Relaxed surfaces of IrSr2 (P-3m1)

Miller indices refer to the conventional cell with roughly a = 4.3 Å, c = 7.0 Å. A slab's termination, or an adsorbate's site, needn't be the most stable one. Unless it was free, the lattice is the bulk crystal's, which may come from another functional.

A (0001) slab (2 Ir and 4 Sr atoms), relaxed in r2SCAN+rVV10:
6
Lattice="4.3619 0 0 -2.181 3.7775 0 0 0 25.2204" pbc="T T F"
Sr 2.181 1.259 7.748
Ir 0 0 9.203
Sr 0 2.518 10.724
Sr 2.181 1.259 14.497
Ir 0 0 16.018
Sr 0 2.518 17.472
